Crystal record: CaCoPH (R-3m)

This crystal was modelled from CaZnPH (R-3m; itself a constructed crystal) by replacing Zn by Co.

Method
The geometry is from r2SCAN (500 eV cutoff) under symmetry constraints. Values from the hybrid HSE06, PBEsol and the machine-learned potential SevenNet-l3i5 follow a separate relaxation.

Computing times, on virtual CPUs of a shared AMD EPYC server
Method | k-points | One run
r2SCAN | 11×11×11 | 87 s on 1 CPU
PBEsol | 11×11×11 | 56 s on 1 CPU
r2SCAN (second run) | 11×11×11 | 57 s on 1 CPU
HSE06 | 10×10×10 | 76 s on 12 CPUs
SevenNet-l3i5 | n/a | under 1 s on 1 CPU
One run is the wall time to compute the 8-atom cell from scratch, at fixed geometry with those k-points, plus any analysis of its bands, orbitals and charges, which differs between methods.

The properties listed below are for a state with no moment on Co. The formation energy's elemental references include orthorhombic P. HSE06 tends to make a metal's bands too wide and its moments too large, so a GGA is often nearer to measurement. The density of states is a broadened average over interpolated bands, and can be 20% or more from the value at the Fermi level itself.

Structure
The crystal is trigonal, R-3m (No. 166, hexagonal axes), with a = 3.696 Å, c = 29.105 Å. Its sites are H 6c (0, 0, 0.1947); P 6c (0, 0, 0.4008); Ca 3a (0, 0, 0), 3b (0, 0, 1/2); Co 6c (0, 0, 0.2486).

Properties
Property | r2SCAN | HSE06 | PBEsol | SevenNet-l3i5
Formation energy (eV/atom) | −0.640 | −0.440 | −0.668 | −0.663
Volume per atom (Å³) | 14.35 | 14.29 | 14.01 | 14.88
Bulk modulus (GPa) | n/a | n/a | 93 | 78
Density of states at E_F (states/eV per atom) | 0.69 | 0.47 | 0.72 | n/a
Shear modulus (GPa) | n/a | n/a | 30 | 28
Debye temperature from elasticity (K) | n/a | n/a | 389 | 374
Highest phonon at Γ (cm⁻¹) | 1654 | 1734 | 1624 | 1761

It has no band gap in r2SCAN. It has none in HSE06 either.

Stability
At 0 K, r2SCAN finds no imaginary vibration at the zone centre.